Relaxed structures from a DFT study of amorphous Ta36Al24N40; melt-quenched

They can include metastable forms, forms that only their symmetry keeps from distorting, and reference structures, such as a clean host or a free molecule. Many lattices were held, and may come from another functional. Learned potentials proposed many of the starting structures, and made any amorphous part.

A cell of the glass (34 Al, 56 N and 50 Ta atoms), relaxed in PBEsol with its volume free:
140
Lattice="12.214 0 0 0 12.214 0 0 0 12.214" pbc="T T T"
Ta 4.801 5.868 0.042
N 2.189 2.324 0.112
Ta 9.445 7.486 0.082
Ta 9.64 3.517 0.225
N 10.481 11.075 0.37
Ta 0.505 11.282 0.357
N 2.74 5.22 0.587
Ta 0.232 5.073 0.654
Ta 3.018 0.524 0.808
Ta 7.644 5.407 1.012
N 2.386 10.752 1.038
Ta 0.098 2.327 1.052
N 1.147 8.331 1.091
Ta 4.154 9.806 1.064
N 4.378 7.497 1.227
Ta 6.507 8.004 1.169
Al 6.936 11.049 1.349
N 4.88 11.717 1.293
N 10.21 1.638 1.391
Al 9.519 9.809 1.545
Ta 7.899 1.428 1.589
Al 2.376 6.82 1.626
Ta 2.758 3.477 1.71
Ta 11.782 7.425 2.102
Al 10.561 12.093 2.12
Al 5.754 3.843 2.184
N 8.995 4.016 2.214
N 0.062 11.265 2.402
N 3.306 1.415 2.72
Al 10.447 5.259 2.726
Ta 1.664 9.507 2.685
N 6.441 2.204 2.754
Al 8.815 7.458 2.892
Ta 5.185 0.589 3.125
Ta 1.369 0.674 3.118
N 4.168 3.95 3.105
N 12.111 2.091 3.256
Ta 0.734 4.082 3.326
Ta 4.08 7.915 3.333
Ta 10.099 2.58 3.359
Al 6.154 9.605 3.388
Al 6.397 6.497 3.501
Ta 8.464 11.696 3.702
Al 7.978 4.499 3.758
N 0.144 8.642 3.806
N 10.388 0.074 4.136
N 1.975 11.083 4.073
Al 3.966 5.429 4.25
N 5.177 11.125 4.161
Ta 1.487 6.848 4.423
N 7.614 10.013 4.432
Ta 11.784 10.644 4.399
Ta 3.17 2.686 4.471
N 2.123 4.894 4.527
Al 3.621 10.215 4.633
Ta 7.014 1.93 4.754
Ta 10.762 7.752 4.874
N 4.932 1.628 5.088
Ta 0.373 2.241 5.385
N 10.55 2.779 5.393
Ta 11.329 4.82 5.451
Ta 8.284 6.461 5.608
Al 5.917 8.035 5.615
N 10.421 9.567 5.641
N 7.964 0.372 5.651
Al 8.57 9.162 5.795
Ta 6.503 11.219 5.808
N 12.146 6.701 5.909
Ta 1.826 12.095 5.859
Ta 9.829 0.928 6.035
Al 6.062 4.86 5.953
N 0.436 10.705 6.197
N 2.244 1.919 6.281
Ta 8.83 3.646 6.253
N 6.852 3.15 6.424
Al 3.411 7.391 6.362
Al 1.464 9.142 6.496
N 0.466 3.892 6.804
Ta 4.109 1.315 6.938
Al 3.529 4.709 7.098
N 7.883 10.324 7.082
N 5.242 11.779 7.323
Al 11.202 10.101 7.377
Ta 4.001 10.173 7.356
N 10.441 11.842 7.417
N 9.645 2.23 7.777
Al 9.565 5.816 7.794
Al 11.975 7.037 7.751
N 4.487 8.209 7.831
N 5.341 4.893 7.937
N 0.316 8.819 7.975
Al 6.219 3.229 8.148
Ta 11.139 3.662 8.09
Al 6.782 6.319 8.054
Ta 1.674 2.771 8.158
Ta 6.561 9.135 8.174
Al 8.913 11.158 8.54
N 5.333 1.71 8.638
Al 2.121 0.04 8.675
Ta 11.314 0.894 8.774
N 2.654 4.6 8.95
N 2.76 10.463 8.945
Al 6.119 12.184 8.925
N 10.072 9.752 9.003
Al 9.318 8.045 9.227
Al 1.584 6.107 9.263
Al 1.444 9.242 9.404
N 7.254 10.731 9.372
N 7.311 3.42 9.6
Al 4.458 5.098 9.583
N 9.414 0.393 9.779
Ta 9.002 2.361 9.807
Ta 4.368 7.999 9.891
N 2.23 7.675 10.083
Al 8.224 5.006 10.166
Ta 4.194 1.757 10.287
Ta 10.854 5.734 10.315
Al 3.751 10.944 10.446
Al 11.627 3.198 10.626
Ta 6.936 7.214 10.645
N 11.86 11.941 10.552
N 5.309 11.962 10.557
N 10.828 7.84 10.681
N 2.818 0.23 10.796
Ta 1.125 1.273 10.874
N 4.467 3.703 10.906
N 0.744 5.557 10.908
Ta 10.891 9.932 10.869
Ta 2.239 4.002 11.049
Ta 6.372 9.961 10.978
N 0.654 9.699 11.081
N 4.293 9.44 11.326
N 6.656 5.286 11.381
Ta 6.543 3.208 11.53
Ta 0.519 7.649 11.526
Ta 10.369 0.762 11.618
N 8.301 1.929 11.811
N 7.825 8.799 11.79
N 9.371 5.485 11.898
Al 5.8 0.587 12.157

A cell of the glass (34 Al, 56 N and 50 Ta atoms), relaxed in PBEsol with its volume free:
140
Lattice="12.2044 0 0 0 12.2044 0 0 0 12.2044" pbc="T T T"
Al 7.657 2.799 0.088
Al 0.014 3.729 0.085
Al 10.07 1.929 0.218
N 0.922 0.019 0.318
Al 10.371 6.587 0.307
N 8.356 9.669 0.453
Al 11.242 11.866 0.547
Ta 2.083 1.619 0.568
Al 7.798 6.034 0.599
Ta 2.884 4.592 0.671
Ta 0.93 6.679 0.738
N 5.924 2.835 0.824
Ta 1.171 10.063 0.908
N 3.128 6.637 1.063
N 5.719 11.852 1.055
Ta 9.725 4.122 1.389
N 11.508 5.381 1.361
Ta 10.283 9.098 1.362
N 3.236 10.536 1.36
N 1.286 3.219 1.558
Al 5.333 1.39 1.835
N 6.24 6.588 1.809
Ta 3.456 8.505 1.782
Ta 5.716 4.569 1.92
Ta 7.325 8.536 1.886
N 3.43 1.114 1.982
Al 9.109 11.64 2.205
Al 5.78 10.819 2.622
N 5.44 8.967 2.713
Al 10.89 1.646 2.771
Al 0.55 8.457 2.904
Ta 2.635 11.646 2.93
Ta 0.265 4.59 2.982
Ta 9.292 6.559 2.953
Ta 3.004 5.828 3.135
N 0.897 6.575 3.12
Al 12.016 11.153 3.076
N 10.693 8.109 3.167
N 7.588 10.699 3.161
Ta 2.25 2.4 3.327
N 9.136 4.512 3.304
Ta 8.112 2.687 3.351
N 9.146 0.906 3.485
N 6.334 1.481 3.462
N 3.52 7.738 3.734
N 4.898 5.212 3.78
N 7.822 7.771 3.788
Ta 5.803 7.085 3.866
Ta 9.185 9.478 3.944
N 4.413 11.17 3.871
N 2.04 4.323 4.077
Al 4.378 9.344 4.403
Ta 5.618 3.438 4.494
N 3.829 2.496 4.639
Ta 7.584 12.179 4.64
N 11.493 4.748 4.841
Ta 11.436 7.011 4.823
N 0.728 8.654 4.764
Al 1.202 0.532 4.971
Al 11.938 2.763 4.992
Ta 10.4 12.077 5.04
Ta 4.36 0.616 5.079
N 7.558 3.394 5.291
Ta 9.39 4.507 5.301
Al 2.28 7.724 5.323
Ta 8.412 7.112 5.725
Ta 2.978 3.988 5.829
Ta 0.258 10.26 5.802
N 6.368 6.627 5.892
N 6.088 0.749 6.035
N 2.971 6.121 6.01
N 3.336 9.157 6.022
N 8.883 0.909 6.143
Al 10.024 9.258 6.35
N 5.002 4.273 6.397
N 0.393 6.547 6.397
Al 7.406 9.636 6.465
Ta 2.826 11.078 6.549
Al 7.417 1.924 6.615
Al 4.664 6.197 6.695
Ta 7.033 4.796 6.875
Ta 11.619 4.786 6.993
Ta 10.623 1.819 7.137
Al 4.884 9.142 7.062
N 11.095 11.848 7.133
Al 1.05 2.797 7.471
Ta 8.8 11.588 7.533
Al 3.189 1.358 7.571
Al 0.747 0.224 7.661
Al 5.562 12.02 7.67
Ta 1.723 5.921 7.8
Ta 11.481 7.632 7.833
N 6.875 2.986 8.034
Ta 6.67 7.422 8.009
Al 1.771 8.811 8.117
Ta 4.774 3.401 8.313
N 4.409 10.555 8.277
Ta 9.405 5.972 8.366
N 7.255 0.164 8.463
N 3.325 4.856 8.482
N 4.798 1.277 8.657
N 0.645 4.27 8.784
N 9.574 1.924 8.929
Al 8.534 3.513 8.927
Ta 9.115 8.942 8.85
Al 11.297 10.856 8.857
N 11.276 9.075 9.223
Al 4.562 6.064 9.441
N 9.499 11.007 9.384
Ta 2.687 11.061 9.414
N 0.674 11.661 9.408
N 8.168 7.252 9.513
Ta 11.339 2.996 9.644
Ta 6.638 1.666 9.673
Ta 4.964 9.008 9.788
Al 9.314 0.48 10.133
Ta 2.326 3.89 10.132
Ta 0.065 5.846 10.094
Ta 7.136 5.63 10.171
Al 4.032 1.607 10.377
N 3.926 7.466 10.537
N 7.219 3.498 10.576
Al 0.42 0.615 10.786
N 0.834 2.447 10.88
Al 9.761 4.726 10.872
N 3.344 0.012 10.991
N 1.069 7.484 10.993
Al 2.51 8.652 10.998
N 6.171 10.095 11.001
Ta 7.526 8.468 11.145
Ta 11.53 8.505 11.063
N 10.798 0.779 11.192
N 7.852 0.887 11.293
Ta 5.188 3.838 11.258
N 1.284 5.033 11.624
N 3.384 2.853 11.757
Ta 4.359 10.83 11.94
Ta 5.094 6.748 12.108
N 11.4 10.139 12.09
Ta 7.28 11.348 12.113

A cell of the glass (34 Al, 56 N and 50 Ta atoms), relaxed in PBEsol with its volume free:
140
Lattice="12.203 0 0 0 12.203 0 0 0 12.203" pbc="T T T"
Ta 10.361 4.402 0.009
Al 7.243 4.371 0.082
N 2.115 0.577 0.337
N 4.463 2.154 0.262
N 7.549 2.505 0.31
N 11.961 3.027 0.285
N 9.338 7.69 0.296
Ta 4.155 4.323 0.409
Ta 7.542 8.759 0.443
Al 11.463 1.169 0.528
Al 10.63 10.921 0.58
Ta 8.387 0.592 0.765
N 1.355 6.277 1.02
N 2.419 3.638 1.167
Al 2.909 1.935 1.383
N 9.896 1.859 1.434
N 3.923 9.773 1.483
Ta 4.763 7.818 1.6
N 6.638 0.275 1.697
Ta 5.934 2.194 1.696
Ta 5.786 10.641 1.678
N 4.223 5.774 1.848
Ta 8.669 6.262 1.777
N 6.728 7.131 1.764
Al 1.567 8.888 1.775
Ta 10.368 8.474 1.86
N 10.084 4.579 2.047
Al 1.476 12.199 2.039
Ta 11.857 5.934 2.139
N 12.093 0.925 2.3
Ta 11.49 3.003 2.413
Ta 8.46 3.054 2.423
Al 8.671 10.446 2.431
N 0.081 8.074 2.538
Ta 6.142 5.121 2.555
Al 2.442 6.103 2.592
N 1.517 10.502 2.683
N 2.99 7.938 2.824
N 4.952 3.427 3.023
N 2.665 1.171 3.071
Ta 10.207 0.479 3.208
N 10.125 6.796 3.256
Ta 6.965 8.564 3.503
Ta 3.447 9.938 3.505
Ta 7.185 0.348 3.687
Al 4.315 0.704 3.879
N 7.702 4.345 3.886
N 9.946 2.55 3.983
Ta 9.859 4.852 4.174
Al 3.706 4.095 4.323
Al 0.719 10.718 4.342
Al 1.659 2.191 4.378
Ta 11.726 7.564 4.356
N 2.805 5.789 4.546
Ta 4.066 7.416 4.589
N 11.445 11.765 4.592
Ta 6.205 2.891 4.686
N 6.047 7.048 4.742
Ta 0.823 4.93 4.777
Al 9.073 7.596 4.81
Ta 10.102 10.069 4.862
Al 5.586 10.535 4.903
N 8.943 12.152 4.924
N 2.383 10.816 5.122
N 12.08 9.34 5.228
Al 8.738 1.797 5.509
Ta 11.286 2.92 5.544
Ta 7.123 5.526 5.451
N 9.084 5.934 5.926
N 0.446 6.753 6.013
Al 7.786 10.947 6.022
N 2.11 1.372 6.082
Al 5.884 0.642 6.18
Al 2.763 9.245 6.168
Al 10.735 0.021 6.266
Ta 3.314 11.961 6.419
Ta 6.307 8.368 6.527
N 5.636 2.478 6.738
Ta 3.462 2.818 6.685
Ta 2.373 6.595 6.712
N 4.28 7.65 6.671
Ta 10.955 5.775 6.799
N 2.324 4.602 7.03
Ta 12.163 8.608 7.112
N 10.582 3.806 7.28
Al 9.32 9.153 7.323
Al 7.393 3.144 7.421
N 7.15 12.085 7.43
N 6.893 5.044 7.487
N 3.643 10.228 7.638
Ta 0.806 1.11 7.682
Ta 0.574 3.849 7.849
N 7.835 8.031 7.849
Al 8.362 6.235 7.897
Ta 10.301 1.917 8
Ta 5.529 10.905 8.144
Ta 4.235 8.228 8.635
Ta 5.127 1.691 8.667
N 3.998 3.537 8.805
Ta 1.984 10.321 8.786
Ta 11.082 10.818 8.761
Al 8.374 11.695 8.785
N 0.654 11.78 8.886
Ta 5.668 4.567 9.142
N 6.798 2.753 9.24
Ta 9.848 4.336 9.194
Ta 2.815 5.29 9.244
N 4.797 6.398 9.225
Al 1.57 7.716 9.154
Al 10.725 7.976 9.374
Al 2.49 2.349 9.453
Al 6.947 8.733 9.454
N 5.275 0.054 9.727
Ta 12.088 5.677 9.744
N 9.851 2.278 10.017
N 1.287 3.956 9.962
N 5.198 9.565 9.989
Ta 11.933 2.624 10.394
N 2.705 11.103 10.51
Al 10.089 0.363 10.566
Al 8.011 2.329 10.603
Al 9.268 9.812 10.632
N 8.019 0.323 10.773
Ta 0.881 0.021 10.891
N 8.664 4.452 10.918
Ta 8.739 6.528 10.946
N 6.985 7.495 10.928
Ta 6.495 11.047 10.946
Al 5.354 6.607 11.007
N 5.768 4.752 11.178
Ta 3.828 0.548 11.251
N 3.11 5.32 11.312
Al 0.144 9.472 11.338
Ta 3.757 9.727 11.598
Al 2.299 7.088 11.737
Al 11.233 6.992 11.924
N 4.141 7.671 11.918
Ta 1.181 4.536 12.149
N 1.773 8.905 12.117
N 4.926 11.42 12.195
